Relaxed structures from a DFT study of randomly placed Ru atoms on Rh sites in RhAl (Pm-3m); 6.1 per 100 lattice sites, or 12% of the Rh sites

They can include metastable forms, forms that only their symmetry keeps from distorting, and reference structures, such as a clean host or a free molecule. Many lattices were held, and may come from another functional. Learned potentials proposed many of the starting structures, and made any amorphous part.

A periodic cell (106 Al, 93 Rh and 13 Ru atoms), relaxed in PBEsol with the lattice free:
212
Lattice="-0.0017 -11.8905 5.9418 2.9681 -5.9471 -11.8882 14.8524 2.976 2.9736" pbc="T T T"
Al 4.447 -7.434 -10.42
Rh 2.97 -11.881 -8.917
Rh 2.975 -8.91 -8.907
Rh 5.94 -8.913 -8.916
Rh 2.98 -5.936 -8.913
Rh 5.938 -5.949 -8.935
Rh 8.9 -5.942 -8.912
Rh 11.872 -5.944 -8.904
Al 16.345 -4.451 -7.452
Al 4.453 -13.404 -7.438
Al 4.455 -10.406 -7.435
Al 7.416 -10.408 -7.432
Al 10.383 -10.406 -7.43
Al 4.471 -7.418 -7.42
Al 7.409 -7.417 -7.416
Al 10.385 -7.427 -7.426
Al 13.362 -7.428 -7.425
Al 4.483 -4.455 -7.401
Al 7.397 -4.454 -7.4
Al 10.39 -4.454 -7.424
Al 13.377 -4.441 -7.439
Rh 5.933 -11.886 -5.95
Rh 8.906 -11.892 -5.963
Rh 2.968 -8.922 -5.952
Rh 8.93 -2.973 -5.952
Rh 2.982 -17.82 -5.945
Rh 2.949 -14.856 -5.928
Ru 5.94 -14.858 -5.94
Rh 2.964 -11.889 -5.947
Rh 11.872 -11.894 -5.947
Rh 5.942 -8.942 -5.941
Rh 8.908 -8.919 -5.946
Rh 11.872 -8.92 -5.939
Rh 14.848 -8.912 -5.949
Rh 2.953 -5.952 -5.945
Ru 5.944 -5.963 -5.938
Rh 8.929 -5.949 -5.941
Rh 11.883 -5.938 -5.94
Rh 14.85 -5.944 -5.941
Rh 2.951 -2.984 -5.942
Ru 5.945 -2.952 -5.93
Rh 11.882 -2.964 -5.94
Rh 14.858 -2.975 -5.932
Al 4.465 -16.333 -4.472
Al 7.41 -16.336 -4.474
Al 10.387 -16.347 -4.457
Al 4.464 -13.391 -4.467
Al 7.418 -13.382 -4.459
Al 13.374 -13.388 -4.452
Al 4.456 -10.41 -4.46
Al 13.363 -10.406 -4.465
Al 16.347 -10.414 -4.475
Al 4.467 -7.421 -4.467
Al 7.409 -7.421 -4.464
Al 10.392 -7.43 -4.457
Al 13.366 -7.43 -4.461
Al 16.343 -7.429 -4.466
Al 1.484 -4.464 -4.455
Al 4.481 -4.458 -4.474
Al 13.366 -4.455 -4.46
Al 16.346 -4.456 -4.463
Al 7.41 -4.445 -4.459
Al 13.368 -1.487 -4.459
Al 16.341 -1.488 -4.457
Al 10.374 -13.371 -4.448
Al 7.425 -10.422 -4.448
Al 10.374 -10.422 -4.448
Al 10.382 -4.442 -4.443
Al 10.369 -1.483 -4.431
Rh 2.96 -14.869 -2.964
Rh 5.934 -14.864 -2.968
Rh 8.903 -14.885 -2.968
Rh 11.865 -14.863 -2.97
Ru 14.85 -14.856 -2.976
Rh 2.973 -11.903 -2.976
Rh 5.915 -11.887 -2.968
Ru 8.898 -11.898 -2.979
Rh 11.89 -11.89 -2.975
Rh 14.844 -11.87 -2.974
Rh 2.969 -8.923 -3.002
Rh 5.935 -8.917 -2.972
Rh 8.907 -8.906 -2.98
Rh 11.881 -8.918 -2.976
Rh 14.853 -8.915 -2.984
Rh 8.911 -5.964 -2.969
Rh 2.967 -5.943 -2.99
Rh 11.886 -5.947 -2.972
Rh 14.852 -5.947 -2.976
Rh 2.962 -2.981 -2.979
Ru 8.912 -2.994 -2.963
Rh 11.902 -2.975 -2.967
Rh 14.853 -2.983 -2.972
Rh 5.935 -5.953 -2.947
Rh 5.917 -2.979 -2.937
Al 4.466 -13.391 -1.466
Al 7.42 -13.377 -1.479
Al 10.377 -13.363 -1.494
Al 13.376 -13.385 -1.498
Al 16.33 -13.383 -1.498
Al 1.49 -10.408 -1.469
Al 4.446 -10.396 -1.472
Al 7.434 -10.417 -1.495
Al 10.378 -10.421 -1.498
Al 13.365 -10.405 -1.487
Al 16.34 -10.404 -1.485
Al 1.51 -7.434 -1.466
Al 4.434 -7.433 -1.461
Al 7.426 -7.431 -1.485
Al 10.392 -7.432 -1.488
Al 13.368 -7.433 -1.488
Al 16.342 -7.432 -1.488
Al 1.488 -4.463 -1.463
Al 4.441 -4.47 -1.469
Al 13.368 -4.458 -1.483
Al 16.341 -4.459 -1.485
Al 7.436 -4.446 -1.492
Al 10.382 -4.445 -1.493
Al 1.478 -1.494 -1.48
Al 4.452 -1.482 -1.487
Al 7.445 -1.48 -1.506
Al 10.37 -1.482 -1.506
Al 13.369 -1.487 -1.482
Rh 2.982 -11.911 0.003
Rh 5.944 -11.874 0.006
Rh 8.911 -11.882 0.003
Rh 11.889 -11.894 0.001
Rh 14.851 -11.89 -0.001
Ru 2.972 -8.937 -0.019
Rh 5.971 -8.919 -0.02
Rh 8.922 -8.91 -0.005
Rh 11.876 -8.925 -0.008
Rh 14.855 -8.915 -0.022
Ru 2.972 -5.934 0.003
Rh 5.967 -5.935 0.002
Rh 8.916 -5.944 0.009
Rh 11.879 -5.945 -0.006
Rh 14.852 -5.943 -0.011
Rh 2.987 -2.951 -0.001
Rh 5.949 -2.962 0.011
Rh 8.911 -2.968 0.03
Rh 11.88 -2.967 0.004
Rh 14.851 -2.98 -0.003
Rh 2.976 0.001 -0.011
Rh 5.947 -0.002 0.002
Rh 8.911 0.012 0.028
Rh 11.88 -0.003 -0.008
Rh 14.851 -0.007 -0.007
Al 1.473 -13.37 1.474
Al 4.465 -13.389 1.48
Al 7.432 -13.385 1.507
Al 1.474 -10.393 1.47
Al 4.452 -10.38 1.483
Al 7.425 -10.401 1.509
Al 10.385 -10.416 1.498
Al 13.377 -10.394 1.494
Al 16.331 -10.394 1.499
Al 1.495 -7.449 1.467
Al 4.441 -7.445 1.467
Al 7.413 -7.439 1.495
Al 10.397 -7.43 1.485
Al 13.376 -7.443 1.491
Al 1.487 -4.459 1.459
Al 4.442 -4.468 1.472
Al 7.419 -4.453 1.492
Al 10.394 -4.454 1.488
Al 13.365 -4.458 1.485
Al 4.454 -1.477 1.482
Al 7.419 -1.476 1.494
Al 10.396 -1.478 1.489
Al 13.377 -1.474 1.497
Al 10.409 1.502 1.497
Al 13.37 1.492 1.503
Rh 14.828 -5.936 2.947
Rh 2.965 -11.908 2.968
Rh 5.914 -11.893 2.976
Ru 8.909 -11.874 2.978
Rh 11.899 -11.892 2.969
Rh 14.85 -11.914 2.967
Rh 2.962 -8.922 2.962
Ru 5.944 -8.907 2.965
Rh 8.929 -8.889 2.97
Rh 11.873 -8.912 2.968
Ru 14.85 -8.924 2.961
Rh 2.963 -5.932 2.981
Rh 5.932 -5.927 2.969
Rh 8.907 -5.932 2.973
Rh 11.867 -5.941 2.965
Rh 5.93 -2.963 2.977
Rh 8.905 -2.967 2.984
Rh 11.872 -2.976 2.977
Rh 14.83 -2.981 2.967
Rh 11.864 -0.011 2.974
Ru 14.851 0.005 2.971
Al 1.487 -10.377 4.449
Al 4.45 -10.377 4.448
Al 7.423 -10.398 4.433
Al 10.382 -10.411 4.446
Al 13.381 -10.393 4.448
Al 4.446 -7.457 4.448
Al 7.41 -7.441 4.443
Al 13.384 -1.471 4.447
Al 10.394 -7.432 4.458
Al 13.39 -7.431 4.454
Al 10.391 -4.457 4.46
Al 13.379 -4.469 4.464
Rh 11.877 -8.925 5.926
Rh 11.859 -5.944 5.934
Ru 14.836 -5.939 5.941
Rh 5.959 -8.922 5.952
Rh 8.908 -8.909 5.951
Rh 14.857 -8.926 5.951
Al 13.369 -7.427 7.424

A periodic cell (106 Al, 93 Rh and 13 Ru atoms), relaxed in PBEsol with the lattice free:
212
Lattice="-2.9684 11.8919 5.9449 2.9689 -5.9456 11.8896 14.8529 2.9759 -0.0005" pbc="T T T"
Al 1.475 1.492 1.48
Al 4.458 1.487 1.489
Al 7.441 1.478 1.475
Al 10.387 1.481 1.475
Al 7.429 4.461 1.481
Al 10.395 4.466 1.483
Al 13.377 4.471 1.476
Rh 8.906 5.955 2.949
Rh 2.967 0 2.977
Rh 5.934 0.011 2.974
Rh 0.002 2.97 2.995
Rh 2.975 2.974 2.976
Rh 5.95 2.976 2.97
Rh 8.915 2.976 2.967
Rh 11.879 2.989 2.967
Rh 14.848 2.973 2.979
Rh 0.002 5.939 2.978
Rh 5.938 5.942 2.971
Rh 2.966 5.95 2.957
Rh 11.882 5.951 2.978
Al 1.484 -1.486 4.463
Al 4.468 -1.489 4.475
Al 1.487 1.485 4.466
Al 4.456 1.491 4.465
Al 7.426 1.491 4.464
Al 10.404 1.481 4.471
Al 13.353 1.484 4.472
Al 1.488 4.462 4.457
Al 4.458 4.466 4.456
Al 7.438 4.474 4.47
Al 10.386 4.476 4.47
Al 13.364 4.465 4.467
Al -1.483 7.427 4.459
Al 1.488 7.432 4.455
Al 4.456 7.432 4.457
Al 7.435 7.423 4.473
Al 10.387 7.427 4.468
Al 13.367 7.434 4.465
Al 7.418 10.415 4.469
Al 10.401 10.405 4.451
Rh 2.97 -0.003 5.949
Rh 8.891 -0.006 5.948
Ru 11.874 0.014 5.95
Rh 14.856 0.003 5.922
Rh 2.967 2.978 5.921
Rh 5.936 2.987 5.939
Rh 8.91 2.964 5.921
Rh 11.89 2.994 5.947
Rh 14.86 2.986 5.95
Rh 2.968 5.951 5.934
Ru 8.91 5.951 5.938
Rh 2.965 8.921 5.938
Rh 5.937 8.905 5.949
Rh 8.915 8.937 5.926
Rh 11.89 8.923 5.943
Rh 2.954 11.894 5.941
Ru 5.945 11.892 5.947
Rh 8.931 11.898 5.934
Rh 11.885 11.886 5.945
Rh 11.887 14.849 5.938
Rh 5.934 0.042 5.955
Rh 0.001 2.979 5.95
Rh 0.007 5.943 5.952
Rh 5.926 5.943 5.956
Rh 11.891 5.955 5.957
Rh -0.002 8.913 5.952
Rh 0.002 11.883 5.956
Al 1.476 -1.503 7.442
Al 4.482 -1.508 7.436
Al 7.401 -1.507 7.436
Al 10.406 -1.475 7.424
Al 1.499 1.498 7.447
Al 4.445 1.505 7.449
Al 7.432 1.502 7.448
Al 10.391 1.487 7.432
Al 13.367 1.471 7.434
Al 1.498 4.454 7.447
Al 4.446 4.455 7.448
Al 7.446 4.464 7.44
Al 10.373 4.462 7.435
Al 13.371 4.467 7.44
Al -1.481 7.43 7.438
Al 1.489 7.437 7.434
Al 4.461 7.436 7.437
Al 7.444 7.435 7.44
Al 10.371 7.439 7.436
Al 13.367 7.439 7.442
Al -1.485 10.405 7.434
Al 1.486 10.409 7.433
Al 4.468 10.419 7.423
Al 7.426 10.409 7.434
Al 10.385 10.401 7.439
Al 10.398 13.386 7.427
Rh 2.973 -2.988 8.897
Ru 5.951 -2.976 8.938
Rh 8.938 -2.989 8.916
Rh 2.975 -0.019 8.907
Rh 5.935 0.021 8.932
Rh 8.901 -0.028 8.914
Rh 11.86 0.006 8.938
Ru 14.846 -0.001 8.915
Ru 2.963 2.978 8.895
Rh 5.938 2.988 8.916
Ru 8.92 2.965 8.896
Rh 11.9 2.983 8.913
Rh 14.863 2.988 8.92
Rh 0.004 5.952 8.925
Rh 2.967 5.971 8.894
Rh 5.934 5.95 8.931
Rh 8.913 5.953 8.932
Rh 11.881 5.952 8.924
Rh 14.838 5.958 8.923
Rh 0.005 8.921 8.917
Rh 2.971 8.937 8.887
Rh 5.929 8.922 8.924
Ru 8.909 8.937 8.913
Rh 11.891 8.927 8.917
Rh 5.932 11.895 8.935
Rh 8.914 11.921 8.9
Rh 11.888 11.898 8.91
Al 4.457 -4.442 10.398
Al 1.493 -1.517 10.398
Al 4.458 -1.516 10.4
Al 7.414 -1.502 10.391
Al 10.393 -1.489 10.398
Al 13.375 -1.471 10.391
Al 16.341 -1.467 10.394
Al 1.513 1.505 10.403
Al 4.43 1.513 10.403
Al 7.447 1.513 10.399
Al 10.371 1.507 10.397
Al 13.379 1.481 10.389
Al 7.451 4.438 10.402
Al 10.373 4.436 10.399
Al 1.522 4.454 10.421
Al 4.419 4.45 10.418
Al 13.37 4.463 10.4
Al 1.514 7.44 10.429
Al 4.436 7.438 10.429
Al 7.44 7.448 10.397
Al 13.366 7.441 10.406
Al 10.38 7.45 10.393
Al 4.445 10.401 10.42
Al 7.447 10.412 10.409
Al 10.371 10.415 10.405
Al 13.368 10.409 10.404
Ru 2.971 -2.992 11.897
Rh 5.959 -2.981 11.916
Rh 8.917 -2.98 11.892
Rh 11.886 -2.955 11.884
Rh 14.853 -2.972 11.887
Rh 2.973 -0.025 11.882
Rh 5.944 0.004 11.884
Rh 8.906 -0.025 11.885
Rh 11.873 0.006 11.886
Rh 14.837 0 11.905
Ru 2.962 2.95 11.909
Rh 5.944 2.973 11.894
Ru 8.92 2.968 11.908
Rh 11.906 2.97 11.883
Rh 14.859 2.978 11.886
Rh 5.963 5.948 11.883
Rh 11.873 5.945 11.88
Rh 14.827 5.949 11.891
Rh -0.017 5.95 11.891
Ru 2.971 5.951 11.889
Rh 8.92 5.958 11.895
Rh -0.015 8.921 11.879
Rh 5.962 8.921 11.893
Rh 8.921 8.916 11.911
Rh 11.881 8.919 11.888
Ru 2.973 8.952 11.87
Al 1.511 4.461 13.35
Al 4.432 4.461 13.347
Al 4.447 -1.499 13.358
Al 7.424 -1.485 13.37
Al 1.5 1.49 13.358
Al 4.442 1.496 13.355
Al 7.435 1.499 13.359
Al 10.385 1.497 13.359
Al 13.369 1.492 13.37
Al 16.352 1.475 13.36
Al 7.438 4.446 13.361
Al 10.388 4.444 13.359
Al 13.368 4.459 13.367
Al 1.526 7.446 13.362
Al 4.425 7.442 13.36
Al 7.429 7.428 13.371
Al 10.398 7.434 13.374
Al 13.365 7.435 13.37
Al 10.393 10.433 13.377
Al 13.358 10.417 13.383
Rh 5.943 5.935 14.849
Rh 11.883 5.94 14.85
Rh 2.969 2.962 14.89
Rh 5.941 2.975 14.864
Rh 8.915 2.964 14.886
Rh 11.883 2.978 14.858
Rh 14.859 2.97 14.856
Rh 0.005 5.93 14.851
Rh 2.97 5.926 14.888
Rh 8.916 5.94 14.851
Rh 14.856 5.941 14.856
Rh 8.918 8.914 14.867
Rh 11.879 8.905 14.863
Al 1.484 4.457 16.347
Al 4.456 4.459 16.345
Al 4.45 7.439 16.332
Al 13.371 7.435 16.338
Al 7.435 4.47 16.355
Al 7.438 7.417 16.353
Al 10.39 7.423 16.355

A periodic cell (106 Al, 93 Rh and 13 Ru atoms), relaxed in PBEsol with the lattice free:
212
Lattice="-0.0021 -5.944 11.8899 -8.9141 8.9158 5.9464 -11.8842 -8.9163 -2.9705" pbc="T T T"
Al -13.397 -7.437 -1.485
Al -10.382 -7.44 -1.497
Rh -11.858 -8.911 0.004
Rh -14.854 -5.919 0.022
Rh -11.869 -5.945 -0.001
Rh -8.899 -5.938 0.008
Rh -8.908 -2.976 0.021
Rh -5.94 -2.973 0.005
Rh -0.018 -0.01 0.018
Al -13.381 -7.444 1.473
Al -10.391 -7.43 1.483
Al -16.344 -4.459 1.487
Al -13.37 -4.466 1.483
Al -10.393 -4.464 1.484
Al -7.407 -4.45 1.502
Al -4.46 -4.435 1.511
Al -13.368 -1.491 1.484
Al -10.396 -1.496 1.485
Al -7.401 -1.49 1.514
Al -4.46 -1.491 1.538
Al -1.518 -1.49 1.508
Al -4.449 1.466 1.5
Rh -11.882 -11.876 2.969
Rh -11.886 -8.918 2.974
Rh -8.911 -8.916 2.975
Rh -14.861 -5.951 2.979
Rh -11.891 -5.954 2.971
Rh -8.921 -5.952 2.977
Rh -5.94 -5.98 2.965
Rh -17.829 -2.991 2.971
Rh -14.855 -2.986 2.973
Rh -11.893 -2.986 2.973
Rh -8.941 -2.982 2.984
Ru -5.965 -2.992 2.984
Ru -2.951 -2.998 2.977
Ru -17.823 -0.012 2.975
Rh -14.833 -0.027 2.966
Rh -11.885 -0.012 2.972
Rh -8.946 0.002 2.972
Ru -5.964 0.025 2.976
Ru -2.951 0.018 2.979
Rh -8.912 2.974 2.974
Rh -5.946 2.999 2.979
Al -16.347 -1.475 4.443
Al -7.403 -1.483 4.436
Al -4.457 -1.487 4.411
Al -1.512 -1.486 4.432
Al -16.333 1.493 4.431
Al -13.382 1.501 4.443
Al -7.419 1.475 4.446
Al -4.458 1.459 4.435
Al -13.393 4.464 4.432
Al -13.375 -10.403 4.465
Al -10.404 -10.399 4.465
Al -13.375 -7.436 4.462
Al -10.402 -7.435 4.464
Al -7.413 -7.422 4.474
Al -16.344 -4.461 4.456
Al -13.374 -4.467 4.457
Al -10.398 -4.465 4.461
Al -7.402 -4.459 4.465
Al -4.468 -4.445 4.451
Al -19.3 -1.473 4.45
Al -13.372 -1.488 4.452
Al -10.401 -1.488 4.455
Al -10.403 1.489 4.458
Al -10.403 4.464 4.459
Al -7.431 4.46 4.458
Rh -8.926 -8.916 5.928
Rh -14.858 -5.943 5.949
Rh -11.889 -5.949 5.949
Rh -8.93 -5.939 5.946
Ru -5.949 -5.937 5.945
Rh -17.816 -2.976 5.946
Rh -14.859 -2.974 5.938
Rh -11.89 -2.976 5.937
Rh -8.919 -2.964 5.946
Rh -14.85 -0.008 5.942
Rh -11.889 -0.002 5.934
Rh -8.916 -0.002 5.944
Rh -11.889 2.972 5.946
Rh -8.914 2.967 5.947
Rh -5.942 2.967 5.947
Rh -11.886 5.936 5.929
Rh -8.914 5.939 5.95
Rh -11.884 -11.869 5.955
Rh -14.862 -8.909 5.959
Rh -11.899 -8.916 5.953
Rh -2.968 -2.96 5.966
Rh -5.945 -2.945 5.97
Rh -17.809 0.003 5.961
Rh -5.945 0.007 5.971
Rh -2.973 0.002 5.969
Rh -14.855 2.969 5.957
Al -16.343 -7.425 7.442
Al -13.373 -7.428 7.44
Al -10.388 -7.438 7.446
Al -7.414 -7.436 7.445
Al -4.469 -7.439 7.416
Al -16.34 -4.453 7.436
Al -13.371 -4.456 7.433
Al -10.395 -4.455 7.433
Al -7.415 -4.462 7.425
Al -4.471 -4.463 7.419
Al -1.482 -4.461 7.439
Al -19.308 -1.479 7.431
Al -16.338 -1.486 7.433
Al -13.37 -1.488 7.428
Al -10.401 -1.485 7.43
Al -7.429 -1.483 7.437
Al -4.458 -1.484 7.437
Al -16.332 1.486 7.433
Al -13.373 1.485 7.43
Al -10.404 1.484 7.429
Al -7.43 1.482 7.434
Al -4.459 1.483 7.434
Al -10.416 4.469 7.442
Al -7.43 4.456 7.429
Al -13.39 -10.419 7.452
Al -10.391 -10.392 7.451
Rh -11.887 -11.892 8.929
Rh -8.934 -11.895 8.915
Rh -14.865 -8.893 8.925
Rh -11.914 -8.914 8.922
Ru -8.937 -8.902 8.914
Ru -5.925 -8.9 8.907
Rh -17.826 -5.934 8.915
Rh -14.854 -5.934 8.921
Rh -11.89 -5.942 8.918
Rh -8.925 -5.914 8.924
Rh -5.941 -5.913 8.929
Rh -2.986 -5.937 8.911
Rh -17.832 -2.972 8.919
Rh -14.855 -2.974 8.912
Rh -11.885 -2.976 8.895
Rh -8.916 -2.963 8.921
Rh -5.948 -2.955 8.931
Rh -2.98 -2.967 8.909
Rh -14.854 -0.021 8.91
Rh -11.888 -0.009 8.896
Rh -8.917 -0.004 8.921
Rh -5.942 0.004 8.935
Rh -11.88 2.941 8.913
Rh -8.913 2.964 8.915
Rh -5.941 2.972 8.919
Rh -8.881 5.945 8.913
Al -13.386 -10.417 10.397
Al -10.38 -10.393 10.391
Al -7.41 -10.387 10.362
Al -7.42 -7.453 10.378
Al -16.344 -7.422 10.411
Al -13.371 -7.43 10.409
Al -10.385 -7.444 10.397
Al -4.472 -7.444 10.388
Al -19.33 -4.461 10.421
Al -16.343 -4.452 10.411
Al -7.425 -4.461 10.41
Al -4.452 -4.453 10.419
Al -1.497 -4.464 10.41
Al -13.359 -4.444 10.422
Al -10.408 -4.448 10.423
Al -16.343 -1.488 10.409
Al -13.349 -1.488 10.434
Al -10.424 -1.488 10.433
Al -7.428 -1.486 10.414
Al -4.45 -1.497 10.427
Al -13.372 1.482 10.431
Al -10.418 1.474 10.419
Al -7.432 1.489 10.407
Al -10.416 4.472 10.393
Al -7.431 4.464 10.401
Rh -14.861 -8.908 11.898
Rh -11.892 -8.931 11.89
Rh -11.883 -5.975 11.889
Rh -8.911 -5.957 11.893
Rh -5.951 -5.951 11.878
Rh -2.987 -5.969 11.874
Rh -17.811 -5.937 11.878
Rh -14.853 -5.949 11.886
Rh -17.835 -2.966 11.888
Rh -14.882 -2.982 11.875
Ru -11.884 -2.994 11.891
Rh -8.894 -2.979 11.898
Rh -5.955 -2.97 11.901
Ru -2.981 -2.975 11.894
Rh -14.877 -0.016 11.867
Ru -11.878 0.013 11.889
Rh -8.891 0.003 11.889
Rh -5.944 0.014 11.898
Rh -11.878 2.995 11.887
Rh -8.912 2.984 11.866
Al -16.353 -7.417 13.387
Al -19.32 -4.48 13.384
Al -16.342 -4.454 13.401
Al -10.41 -4.452 13.364
Al -7.418 -4.474 13.389
Al -13.37 -4.436 13.376
Al -16.331 -1.473 13.413
Al -13.372 -1.483 13.375
Al -10.423 -1.483 13.356
Al -7.427 -1.483 13.381
Al -4.448 -1.496 13.37
Al -10.406 1.491 13.373
Al -7.443 1.508 13.39
Ru -14.849 -2.991 14.858
Rh -11.863 -2.979 14.88
Rh -11.862 0.005 14.871
Rh -8.904 -0.012 14.863
Rh -5.937 0.004 14.859
Ru -8.923 2.976 14.858
Al -10.398 1.496 16.339
Al -7.435 1.51 16.346
